Relaxed structures from a DFT study of Hf(NEtMe)4 adsorbed on bare cubic TaN(100), distorted

They can include metastable forms and reference structures, such as a clean host or a free molecule. Learned potentials proposed many of the starting structures, and made any amorphous part.

A slab (C12H32HfN52Ta48), relaxed in r2SCAN+rVV10 with the first 32 atoms held:
145
Lattice="12.4087 0 0 0 12.4087 0 0 0 29" pbc="T T F"
N 0 0 5
N 3.102 0 5
N 6.204 0 5
N 9.306 0 5
Ta 1.551 1.551 5
Ta 4.653 1.551 5
Ta 7.755 1.551 5
Ta 10.858 1.551 5
N 0 3.102 5
N 3.102 3.102 5
N 6.204 3.102 5
N 9.306 3.102 5
Ta 1.551 4.653 5
Ta 4.653 4.653 5
Ta 7.755 4.653 5
Ta 10.858 4.653 5
N 0 6.204 5
N 3.102 6.204 5
N 6.204 6.204 5
N 9.306 6.204 5
Ta 1.551 7.755 5
Ta 4.653 7.755 5
Ta 7.755 7.755 5
Ta 10.858 7.755 5
N 0 9.306 5
N 3.102 9.306 5
N 6.204 9.306 5
N 9.306 9.306 5
Ta 1.551 10.858 5
Ta 4.653 10.858 5
Ta 7.755 10.858 5
Ta 10.858 10.858 5
N 4.602 1.354 7.09
N 10.818 1.406 7.136
N 1.614 1.749 7.093
N 7.804 1.684 7.125
Ta 9.424 3.164 7.122
N 1.598 4.478 7.091
N 4.626 4.832 7.102
N 10.883 4.838 7.132
Ta 9.157 6.152 7.117
N 4.617 7.555 7.093
N 10.811 7.619 7.132
N 1.604 7.945 7.098
N 7.784 7.904 7.111
Ta 9.432 9.381 7.113
N 1.589 10.683 7.101
N 7.707 10.675 7.143
N 4.617 11.033 7.093
N 10.916 11.037 7.14
Ta 9.194 12.338 7.114
Ta 0.16 0.022 7.188
Ta 2.887 0.002 7.164
Ta 3.337 3.105 7.154
Ta 6.061 3.103 7.228
Ta 12.333 3.106 7.219
N 7.718 4.487 7.161
Ta 0.151 6.222 7.191
Ta 2.91 6.212 7.178
Ta 3.326 9.294 7.17
Ta 6.035 9.274 7.223
Ta 12.331 9.31 7.231
Ta 6.291 12.397 7.231
Ta 6.268 6.178 7.297
Ta 4.79 1.445 9.21
Ta 7.651 1.404 9.232
Ta 1.418 1.627 9.214
Ta 10.989 1.662 9.229
Ta 10.991 4.532 9.229
Ta 1.411 4.577 9.205
Ta 7.662 7.663 9.206
Ta 1.407 7.843 9.215
Ta 10.981 7.881 9.23
Ta 1.421 10.783 9.224
Ta 10.973 10.753 9.237
Ta 4.786 10.95 9.224
Ta 7.644 10.972 9.245
N 3.115 3.079 9.289
N 9.32 3.101 9.344
Ta 4.74 4.681 9.348
N 9.328 6.215 9.303
N 3.111 9.319 9.338
N 3.065 0.002 9.36
Ta 7.655 4.776 9.431
N 3.035 6.209 9.354
Ta 4.742 7.699 9.378
N 9.305 9.304 9.35
N 9.325 12.402 9.36
N 6.284 3.054 9.504
N 12.366 6.214 9.542
N 6.26 9.325 9.516
N 12.376 0.004 9.552
N 0.023 3.098 9.941
N 0.013 9.317 9.933
N 6.221 0.006 9.956
N 6.287 6.351 10.109
H 4.261 10.389 11.408
H 2.473 5.257 11.49
H 4.238 2.198 11.555
N 4.351 4.295 11.651
N 7.845 4.994 11.731
N 4.658 7.797 11.749
H 5.859 2.843 11.813
H 2.394 3.501 11.754
H 9.731 6.029 11.79
H 8.32 7.064 11.786
H 7.839 2.905 11.859
H 10.268 3.584 11.893
H 2.681 7.056 11.936
H 2.784 8.805 11.859
H 6.451 8.871 11.915
C 2.931 4.419 12.021
C 4.82 2.966 12.11
Hf 5.754 5.845 12.052
C 8.706 6.106 12.17
C 3.279 7.91 12.252
C 4.866 10.267 12.322
H 5.64 11.034 12.34
C 5.467 8.863 12.392
C 8.177 3.749 12.472
C 9.648 3.526 12.792
H 2.783 4.584 13.092
H 4.161 10.46 13.134
H 9.775 2.522 13.205
H 8.744 6.195 13.256
H 3.243 7.971 13.347
H 7.602 3.707 13.409
H 10.034 4.24 13.52
H 5.621 8.612 13.452
C 4.674 2.675 13.597
H 5.105 1.693 13.801
H 3.633 2.652 13.921
H 3.971 6.038 13.95
N 6.079 5.919 14.11
H 5.215 3.415 14.191
C 4.765 6.101 14.705
H 7.945 7.897 14.711
H 7.982 5.396 14.795
C 7.103 5.947 15.138
H 4.635 7.078 15.195
H 4.541 5.323 15.451
C 7.521 7.354 15.559
H 6.668 7.927 15.929
H 6.741 5.4 16.024
H 8.269 7.32 16.354

A slab (C12H32HfN52Ta48), relaxed in r2SCAN+rVV10 with the first 32 atoms held:
145
Lattice="12.4087 0 0 0 12.4087 0 0 0 29" pbc="T T F"
N 0 0 5
N 3.102 0 5
N 6.204 0 5
N 9.306 0 5
Ta 1.551 1.551 5
Ta 4.653 1.551 5
Ta 7.755 1.551 5
Ta 10.858 1.551 5
N 0 3.102 5
N 3.102 3.102 5
N 6.204 3.102 5
N 9.306 3.102 5
Ta 1.551 4.653 5
Ta 4.653 4.653 5
Ta 7.755 4.653 5
Ta 10.858 4.653 5
N 0 6.204 5
N 3.102 6.204 5
N 6.204 6.204 5
N 9.306 6.204 5
Ta 1.551 7.755 5
Ta 4.653 7.755 5
Ta 7.755 7.755 5
Ta 10.858 7.755 5
N 0 9.306 5
N 3.102 9.306 5
N 6.204 9.306 5
N 9.306 9.306 5
Ta 1.551 10.858 5
Ta 4.653 10.858 5
Ta 7.755 10.858 5
Ta 10.858 10.858 5
N 4.639 1.354 7.104
N 10.843 1.361 7.119
N 1.608 1.701 7.118
N 7.818 1.736 7.113
Ta 9.492 3.12 7.103
N 1.601 4.483 7.102
N 7.798 4.515 7.132
N 4.579 4.839 7.104
N 10.851 4.864 7.127
Ta 2.879 6.237 7.148
Ta 9.176 6.296 7.122
N 4.57 7.605 7.108
N 10.864 7.65 7.074
N 1.562 7.986 7.104
N 1.519 10.653 7.076
N 7.723 10.667 7.104
N 10.849 10.957 7.075
N 4.691 11.078 7.08
Ta 9.165 12.339 7.15
Ta 3.301 3.096 7.159
Ta 6.075 3.108 7.204
Ta 12.332 3.109 7.204
Ta 0.138 6.246 7.207
Ta 6.269 6.218 7.206
N 7.727 7.956 7.155
Ta 6.041 9.319 7.213
Ta 3.272 9.361 7.153
Ta 0.156 12.39 7.159
Ta 2.926 12.37 7.153
Ta 12.243 9.303 7.338
Ta 6.379 12.406 7.253
Ta 9.419 9.302 7.423
Ta 7.646 1.464 9.207
Ta 4.691 1.593 9.186
Ta 1.427 1.705 9.219
Ta 10.975 1.714 9.206
Ta 10.992 4.541 9.22
Ta 1.435 4.555 9.226
Ta 4.749 4.729 9.22
Ta 7.609 4.76 9.232
Ta 4.726 7.648 9.222
Ta 1.486 7.732 9.203
Ta 1.537 10.85 9.173
Ta 4.664 10.807 9.179
N 9.318 3.121 9.342
N 9.282 6.173 9.337
Ta 7.552 7.592 9.263
N 3.053 0.041 9.379
N 0.047 0.066 9.401
N 9.339 0.069 9.365
N 3.13 3.132 9.437
N 3.052 6.179 9.406
Ta 10.847 7.769 9.381
Ta 10.978 10.873 9.351
Ta 7.638 10.977 9.358
N 12.386 6.183 9.523
N 3.127 9.264 9.451
N 6.207 9.278 9.471
N 6.047 0.019 9.573
N 6.233 3.109 9.565
N 0.084 9.283 9.619
N 9.218 9.353 9.611
N 12.406 3.117 10
N 6.146 6.178 9.968
H 10.227 0.649 11.53
H 7.999 1.4 11.456
H 11.982 0.71 11.623
H 10.649 5.056 11.592
N 10.577 7.707 11.63
H 8.585 7.013 11.684
N 7.572 10.78 11.667
H 5.44 10.956 11.721
N 11.185 11.184 11.689
H 0.888 11.358 11.678
H 6.06 9.296 11.806
Hf 9.576 9.713 11.768
H 8.938 4.754 11.919
H 0.255 7.942 11.939
H 0.287 9.714 11.932
C 11.095 0.222 12.043
H 6.364 0.876 11.985
C 6.252 10.319 12.122
C 7.421 0.886 12.248
C 9.811 5.327 12.247
C 9.534 6.831 12.221
C 0.099 10.751 12.164
C 11.802 7.472 12.411
H 12.035 6.405 12.457
C 7.974 11.903 12.532
H 9.061 11.982 12.513
H 7.556 1.527 13.124
H 10.088 4.982 13.246
H 9.381 7.165 13.249
H 6.177 10.375 13.212
H 0.223 10.902 13.24
H 11.699 7.848 13.438
C 11.039 0.595 13.522
H 10.95 1.683 13.583
H 7.73 11.643 13.568
H 7.511 8.554 13.673
N 9.37 9.482 13.852
H 10.193 0.153 14.048
H 11.949 0.318 14.055
H 11.182 10.377 14.415
C 8.148 8.972 14.46
H 7.572 9.803 14.909
C 10.307 9.914 14.867
H 8.939 7.077 15.217
H 10.67 9.09 15.496
H 9.861 10.66 15.55
C 8.321 7.913 15.552
H 7.344 7.518 15.834
H 8.781 8.328 16.449

The free adsorbate (C12H32HfN4), relaxed in r2SCAN+rVV10:
49
C12H32HfN4
Hf -0.192 -0.083 -0.085
C -0.607 3.712 -1.456
C -0.911 2.854 -0.23
N -1.39 1.516 -0.53
C -2.724 1.498 -1.091
H 0.128 3.217 -2.094
H -1.505 3.886 -2.051
H -0.212 4.686 -1.16
H -1.645 3.379 0.405
H -0.001 2.77 0.382
H -3.081 0.469 -1.185
H -3.436 2.037 -0.447
H -2.78 1.955 -2.089
C 3.381 -1.814 -1.245
C 2.115 -1.223 -1.862
N 1.563 -0.098 -1.128
C 2.367 1.104 -1.236
H 3.182 -2.163 -0.23
H 4.188 -1.081 -1.201
H 3.736 -2.661 -1.835
H 2.328 -0.922 -2.902
H 1.354 -2.008 -1.916
H 3.358 0.996 -0.776
H 1.875 1.941 -0.73
H 2.519 1.401 -2.285
C 2.326 1.089 2.916
C 1.606 -0.185 2.479
N 0.299 0.041 1.886
C -0.703 0.471 2.845
H 1.763 1.632 3.677
H 2.472 1.754 2.062
H 3.306 0.853 3.337
H 2.229 -0.706 1.746
H 1.507 -0.859 3.345
H -1.679 0.566 2.359
H -0.476 1.446 3.298
H -0.811 -0.256 3.664
C -3.156 -2.974 0.584
C -1.641 -2.89 0.421
N -1.198 -1.803 -0.43
C -1.534 -1.963 -1.833
H -3.655 -3.168 -0.367
H -3.547 -2.039 0.989
H -3.424 -3.783 1.266
H -1.266 -3.848 0.025
H -1.18 -2.755 1.404
H -1.125 -2.897 -2.246
H -1.106 -1.14 -2.425
H -2.615 -1.954 -2.026

A slab (C12H32HfN52Ta48), relaxed in rev-vdW-DF2 with the first 32 atoms held:
145
Lattice="12.4534 0 0 0 12.4534 0 0 0 29.1044" pbc="T T F"
N 0 0 5.018
N 3.113 0 5.018
N 6.226 0 5.018
N 9.339 0 5.018
Ta 1.557 1.557 5.018
Ta 4.67 1.557 5.018
Ta 7.783 1.557 5.018
Ta 10.897 1.557 5.018
N 0 3.113 5.018
N 3.113 3.113 5.018
N 6.226 3.113 5.018
N 9.339 3.113 5.018
Ta 1.557 4.67 5.018
Ta 4.67 4.67 5.018
Ta 7.783 4.67 5.018
Ta 10.897 4.67 5.018
N 0 6.226 5.018
N 3.113 6.226 5.018
N 6.226 6.226 5.018
N 9.339 6.226 5.018
Ta 1.557 7.783 5.018
Ta 4.67 7.783 5.018
Ta 7.783 7.783 5.018
Ta 10.897 7.783 5.018
N 0 9.339 5.018
N 3.113 9.339 5.018
N 6.226 9.339 5.018
N 9.339 9.339 5.018
Ta 1.557 10.897 5.018
Ta 4.67 10.897 5.018
Ta 7.783 10.897 5.018
Ta 10.897 10.897 5.018
N 4.647 1.384 7.124
N 10.874 1.394 7.142
N 1.573 4.492 7.145
N 4.661 4.834 7.12
N 10.862 4.841 7.132
N 4.647 7.617 7.128
N 10.852 7.609 7.139
N 7.801 7.96 7.141
N 4.658 11.061 7.122
N 10.888 11.06 7.142
Ta 0.102 0.002 7.24
N 1.582 1.734 7.157
N 7.801 1.728 7.154
Ta 3.3 3.124 7.178
Ta 9.493 3.119 7.185
Ta 12.334 3.11 7.228
N 7.783 4.495 7.169
Ta 0.092 6.229 7.227
Ta 2.983 6.223 7.208
Ta 9.142 6.208 7.174
N 1.584 7.953 7.157
Ta 3.295 9.333 7.193
Ta 9.509 9.35 7.171
Ta 12.337 9.333 7.224
N 1.571 10.715 7.163
N 7.79 10.716 7.159
Ta 2.951 12.449 7.178
Ta 9.192 12.446 7.171
Ta 6.336 12.452 7.244
Ta 6.107 3.138 7.264
Ta 6.296 6.213 7.283
Ta 6.085 9.315 7.254
Ta 4.761 1.49 9.241
Ta 1.436 4.746 9.244
Ta 10.996 4.679 9.239
Ta 7.702 7.721 9.249
Ta 10.99 7.777 9.245
Ta 4.763 10.954 9.247
Ta 7.704 1.444 9.275
Ta 1.446 1.462 9.276
Ta 10.984 1.512 9.257
N 3.102 3.08 9.319
Ta 1.435 7.709 9.263
Ta 10.983 10.926 9.259
Ta 1.454 10.969 9.278
Ta 7.704 10.991 9.275
N 9.36 3.115 9.375
Ta 4.699 4.66 9.386
Ta 7.704 4.777 9.448
N 9.363 6.242 9.389
Ta 4.741 7.76 9.419
N 3.111 9.349 9.365
N 9.361 9.341 9.38
N 6.286 3.071 9.539
N 3.061 6.232 9.47
N 6.278 9.368 9.55
N 9.346 12.447 9.486
N 3.094 12.45 9.469
N 0.028 3.1 9.612
N 0.024 9.345 9.626
N 12.406 6.228 9.81
N 12.427 12.447 9.835
N 6.225 0.002 9.854
N 6.294 6.348 10.076
H 4.385 10.511 11.513
H 4.26 2.158 11.587
N 4.362 4.266 11.7
H 2.487 5.275 11.661
H 5.892 2.821 11.823
H 2.386 3.492 11.761
N 7.866 5.016 11.766
H 9.751 6.076 11.849
H 8.318 7.101 11.825
N 4.72 7.845 11.784
H 7.853 2.916 11.9
H 10.291 3.598 11.86
H 2.84 8.861 11.923
H 6.532 8.914 11.916
H 2.736 7.101 12.012
C 4.851 2.934 12.143
C 2.947 4.381 12.105
Hf 5.764 5.848 12.056
C 8.712 6.14 12.218
C 3.346 7.962 12.316
C 5.558 8.894 12.432
C 4.964 10.305 12.439
C 8.212 3.768 12.505
H 5.754 11.065 12.526
C 9.695 3.541 12.786
H 9.833 2.53 13.199
H 2.823 4.448 13.198
H 8.738 6.229 13.312
H 4.238 10.454 13.253
H 3.333 8.026 13.419
H 7.657 3.729 13.464
H 10.108 4.26 13.508
H 5.752 8.602 13.483
C 4.738 2.615 13.633
H 5.199 1.631 13.811
H 3.697 2.559 13.98
H 3.917 6.013 14.007
N 6.04 5.907 14.14
H 5.277 3.362 14.234
H 7.964 5.389 14.81
C 4.726 6.066 14.755
H 7.91 7.9 14.816
C 7.07 5.919 15.171
H 4.598 7.037 15.275
H 4.521 5.265 15.495
C 7.475 7.319 15.644
H 6.714 5.334 16.045
H 6.611 7.879 16.032
H 8.222 7.258 16.45

A slab (C12H32HfN52Ta48), relaxed in vdW-DF2 with the first 32 atoms held:
145
Lattice="12.7711 0 0 0 12.7711 0 0 0 29.8468" pbc="T T F"
N 0 0 5.146
N 3.193 0 5.146
N 6.385 0 5.146
N 9.578 0 5.146
Ta 1.596 1.596 5.146
Ta 4.789 1.596 5.146
Ta 7.981 1.596 5.146
Ta 11.175 1.596 5.146
N 0 3.193 5.146
N 3.193 3.193 5.146
N 6.385 3.193 5.146
N 9.578 3.193 5.146
Ta 1.596 4.789 5.146
Ta 4.789 4.789 5.146
Ta 7.981 4.789 5.146
Ta 11.175 4.789 5.146
N 0 6.385 5.146
N 3.193 6.385 5.146
N 6.385 6.385 5.146
N 9.578 6.385 5.146
Ta 1.596 7.981 5.146
Ta 4.789 7.981 5.146
Ta 7.981 7.981 5.146
Ta 11.175 7.981 5.146
N 0 9.578 5.146
N 3.193 9.578 5.146
N 6.385 9.578 5.146
N 9.578 9.578 5.146
Ta 1.596 11.175 5.146
Ta 4.789 11.175 5.146
Ta 7.981 11.175 5.146
Ta 11.175 11.175 5.146
N 4.735 1.39 7.304
N 11.114 1.516 7.349
N 8.037 1.707 7.342
N 1.677 1.799 7.311
Ta 9.613 3.37 7.346
N 1.649 4.626 7.311
N 11.288 4.937 7.35
N 4.751 4.969 7.33
Ta 9.508 6.23 7.346
N 4.751 7.767 7.308
N 11.121 7.878 7.347
N 8.03 8.062 7.325
N 1.663 8.19 7.319
Ta 9.671 9.713 7.319
N 1.649 11.014 7.333
N 4.747 11.334 7.316
Ta 9.506 12.653 7.325
Ta 0.183 0.038 7.401
Ta 2.954 0.013 7.376
Ta 3.454 3.193 7.377
N 7.85 4.678 7.361
Ta 0.187 6.425 7.398
Ta 2.981 6.406 7.395
Ta 3.446 9.549 7.392
Ta 6.203 9.524 7.441
N 7.903 11.001 7.377
N 11.271 11.347 7.376
Ta 6.206 3.188 7.45
Ta 12.737 3.189 7.491
Ta 12.725 9.591 7.498
Ta 6.454 12.751 7.487
Ta 6.404 6.357 7.588
Ta 4.954 1.446 9.508
Ta 7.856 1.421 9.528
Ta 1.434 1.718 9.54
Ta 11.314 1.743 9.522
N 3.188 3.192 9.549
Ta 11.335 4.649 9.536
Ta 1.434 4.697 9.506
Ta 7.877 7.866 9.504
Ta 1.427 8.1 9.529
Ta 11.313 8.143 9.531
Ta 1.446 11.069 9.549
Ta 4.952 11.295 9.523
N 9.604 3.2 9.604
N 3.137 6.402 9.604
N 9.579 6.41 9.57
N 3.192 9.585 9.591
N 9.601 9.58 9.59
Ta 11.314 11.046 9.557
Ta 7.854 11.315 9.562
N 3.186 12.766 9.582
N 9.576 12.768 9.603
Ta 4.892 4.831 9.68
Ta 4.9 7.905 9.73
N 12.738 0.018 9.79
N 6.47 3.132 9.781
Ta 7.875 4.917 9.773
N 12.725 6.407 9.784
N 6.456 9.598 9.784
N 6.404 0.001 10.315
N 0.02 3.198 10.297
N 0.011 9.588 10.294
N 6.527 6.567 10.522
H 4.637 10.828 11.94
H 4.291 2.347 12.004
H 2.668 5.512 11.957
N 4.522 4.454 12.076
H 5.947 2.892 12.217
H 2.503 3.767 12.209
N 8.088 5.096 12.168
H 10.082 5.955 12.176
H 8.776 7.124 12.223
N 4.847 8.047 12.182
H 7.904 2.993 12.317
H 10.41 3.413 12.31
H 6.656 9.148 12.299
H 2.832 7.36 12.364
H 2.982 9.105 12.359
C 4.928 3.072 12.539
C 3.088 4.654 12.474
Hf 5.959 6.034 12.494
C 9.084 6.139 12.588
C 3.452 8.183 12.711
C 5.704 9.116 12.833
C 8.336 3.799 12.915
C 5.111 10.538 12.889
H 5.9 11.264 13.097
C 9.8 3.424 13.214
H 9.821 2.417 13.639
H 2.973 4.811 13.551
H 9.175 6.202 13.673
H 4.337 10.634 13.654
H 3.429 8.195 13.807
H 7.788 3.817 13.867
H 10.266 4.098 13.936
H 5.921 8.816 13.866
C 4.811 2.785 14.049
H 5.191 1.777 14.235
H 3.779 2.82 14.403
H 5.407 3.489 14.635
N 6.21 6.14 14.609
H 4.074 6.251 14.635
H 8.203 8.111 15.058
H 8.164 5.605 15.194
C 4.923 6.319 15.32
C 7.322 6.179 15.581
H 4.844 7.295 15.822
C 7.807 7.602 15.941
H 4.78 5.54 16.084
H 6.994 8.21 16.345
H 7.01 5.667 16.504
H 8.599 7.559 16.694
